Relaxed point defects in Al7Ga6Sb13 (R3)

Each is one defect in a periodic cell, named by the atoms that it adds and removes. Nearby atoms may have rearranged, and its site needn't be the most stable one. Unless it was free, the lattice is the bulk crystal's, which may come from another functional.

One interstitial H atom (Al14Ga12HSb26, charge +1), loosely relaxed in r2SCAN+rVV10:
53
Lattice="7.8199 -4.5148 7.0829 -7.8199 -4.5148 7.0829 0 -9.0297 -7.0829" pbc="T T T"
Sb 0.057 -9.03 -4.414
Ga -2.369 -9.693 -3.603
Ga 1.821 -10.776 -3.518
Ga 0.535 -6.619 -3.461
Sb -5.392 -12.893 -0.918
Sb 6.027 -11.813 -0.885
Sb 1.844 -10.763 -0.878
Sb -2.312 -9.704 -0.946
Sb -0.545 -2.43 -0.868
Sb 0.615 -6.588 -0.823
Ga -4.782 -10.396 -0.472
Al -7.807 -13.522 0.009
Ga 3.622 -12.503 -0.016
Al -0.566 -11.481 -0.013
Al 2.433 -8.326 0.023
Al -1.817 -7.271 0.028
Ga 1.23 -4.154 0.031
H -4.766 -10.326 1.295
Sb 3.632 -12.504 2.631
Sb -0.564 -11.443 2.646
Sb -3.608 -14.586 2.684
Sb 6.649 -9.382 2.68
Sb 2.429 -8.313 2.678
Sb -1.787 -7.307 2.685
Sb 1.236 -4.169 2.673
Sb -2.965 -3.105 2.653
Sb -4.788 -10.391 3.082
Ga 1.223 -13.186 3.487
Al 4.219 -10.069 3.535
Al -1.185 -4.856 3.545
Al -2.911 -12.209 3.62
Al 0.031 -9.019 3.578
Ga -4.176 -7.872 3.643
Ga 3.03 -5.884 3.551
Sb 1.197 -13.137 6.143
Sb 4.234 -10.054 6.193
Sb 0.036 -9.025 6.236
Sb 3.037 -5.894 6.193
Sb -1.157 -4.886 6.202
Sb -2.957 -12.142 6.269
Sb -4.178 -7.982 6.275
Al -1.171 -13.914 7.109
Ga 1.852 -10.738 7.08
Ga -2.364 -9.705 7.118
Al 4.845 -7.618 7.08
Ga 0.645 -6.594 7.086
Al -3.561 -5.535 7.119
Sb 1.829 -10.774 9.725
Sb 0.62 -6.586 9.729
Sb -2.387 -9.729 9.758
Al -0.574 -11.455 10.64
Al 2.434 -8.323 10.576
Al -1.791 -7.286 10.622

One interstitial H atom (Al14Ga12HSb26, charge -1), loosely relaxed in r2SCAN+rVV10:
53
Lattice="7.8199 -4.5148 7.0829 -7.8199 -4.5148 7.0829 0 -9.0297 -7.0829" pbc="T T T"
Sb 0.02 -9.04 -4.429
Ga -2.402 -9.725 -3.604
Ga 0.629 -6.6 -3.569
Ga 1.771 -10.789 -3.47
Sb -2.469 -9.719 -0.965
Sb -5.466 -12.775 -0.915
Sb 5.951 -11.8 -0.884
Sb 0.63 -6.567 -0.92
Sb -0.555 -2.452 -0.905
Sb 1.56 -10.834 -0.823
Ga 3.498 -12.455 -0.063
Al 2.357 -8.393 -0.055
Al -1.798 -7.302 -0.079
Ga 1.336 -4.13 -0.088
Al 7.784 -13.534 -0.01
Ga -4.872 -10.346 -0.04
Al -1.075 -11.708 0.096
H -2.734 -12.418 0.603
Sb 3.615 -12.528 2.595
Sb -4.79 -10.409 2.628
Sb 6.63 -9.398 2.643
Sb 2.411 -8.327 2.617
Sb -1.82 -7.357 2.578
Sb 1.245 -4.155 2.57
Sb -2.99 -3.142 2.628
Sb -3.641 -14.597 2.734
Sb -0.575 -11.492 2.696
Al -1.161 -4.918 3.394
Ga 1.236 -13.211 3.522
Al 4.196 -10.082 3.505
Al 0.016 -9.032 3.527
Ga 3.005 -5.89 3.496
Al -3.004 -12.156 3.575
Ga -4.205 -7.997 3.595
Sb -1.018 -5.04 6.016
Sb 1.152 -13.181 6.167
Sb -3.058 -12.088 6.227
Sb 4.186 -10.085 6.166
Sb -0.001 -9.067 6.198
Sb -4.132 -7.727 6.236
Sb 3.067 -5.906 6.151
Ga -2.475 -9.618 7.046
Al 4.847 -7.656 7.048
Al -1.262 -13.855 7.063
Ga 1.789 -10.781 7.062
Ga 0.716 -6.68 7.054
Al -3.376 -4.995 7.23
Sb 1.831 -10.794 9.713
Sb -2.403 -9.725 9.705
Sb 0.607 -6.595 9.7
Al -0.596 -11.461 10.595
Al 2.403 -8.334 10.593
Al -1.811 -7.295 10.617

One interstitial H atom (Al14Ga12HSb26, atomic moments summing to 0.5 μB), loosely relaxed in r2SCAN+rVV10:
53
Lattice="7.8199 -4.5148 7.0829 -7.8199 -4.5148 7.0829 0 -9.0297 -7.0829" pbc="T T T"
Sb -0.013 -9.042 -4.416
Ga -2.46 -9.727 -3.67
Ga 1.791 -10.798 -3.591
Ga 0.609 -6.603 -3.564
Sb -2.652 -9.779 -1.051
Sb 1.875 -10.758 -0.955
Sb -5.458 -12.869 -0.889
Sb 5.993 -11.821 -0.893
Sb 0.685 -6.577 -0.922
Sb -0.607 -2.468 -0.888
Ga 3.593 -12.557 -0.048
Ga -4.965 -10.423 -0.01
Al 2.468 -8.329 -0.012
Ga 1.241 -4.156 -0.012
Al -0.534 -10.907 0.138
Al -1.385 -7.799 0.198
H -0.302 -9.128 0.63
Sb -3.64 -14.578 2.631
Sb 3.558 -12.5 2.591
Sb -4.823 -10.399 2.637
Sb 1.19 -4.203 2.64
Sb -3.02 -3.151 2.614
Sb -0.611 -11.442 2.733
Sb 6.611 -9.408 2.662
Sb 2.4 -8.367 2.668
Sb -1.828 -7.282 2.768
Ga 1.194 -13.203 3.546
Al -3.036 -12.151 3.546
Ga 3.001 -5.924 3.511
Al 4.212 -10.111 3.599
Al 0.002 -9.017 3.637
Ga -4.249 -7.98 3.56
Al -1.209 -4.829 3.637
Sb 1.148 -13.146 6.196
Sb -2.965 -12.111 6.205
Sb -4.171 -7.957 6.206
Sb 3.011 -5.966 6.167
Sb 4.359 -10.305 6.258
Sb 0.06 -8.961 6.285
Sb -1.14 -4.6 6.295
Al 4.81 -7.783 7.039
Al -3.541 -5.488 7.049
Al -1.236 -13.893 7.084
Ga 1.891 -10.74 7.083
Ga -2.364 -9.688 7.077
Ga 0.582 -6.484 7.081
Al 7.779 -4.543 7.083
Sb 1.796 -10.766 9.738
Sb -2.423 -9.729 9.728
Sb 0.581 -6.573 9.733
Al -0.616 -11.472 10.611
Al 2.388 -8.314 10.614
Al -1.84 -7.282 10.608
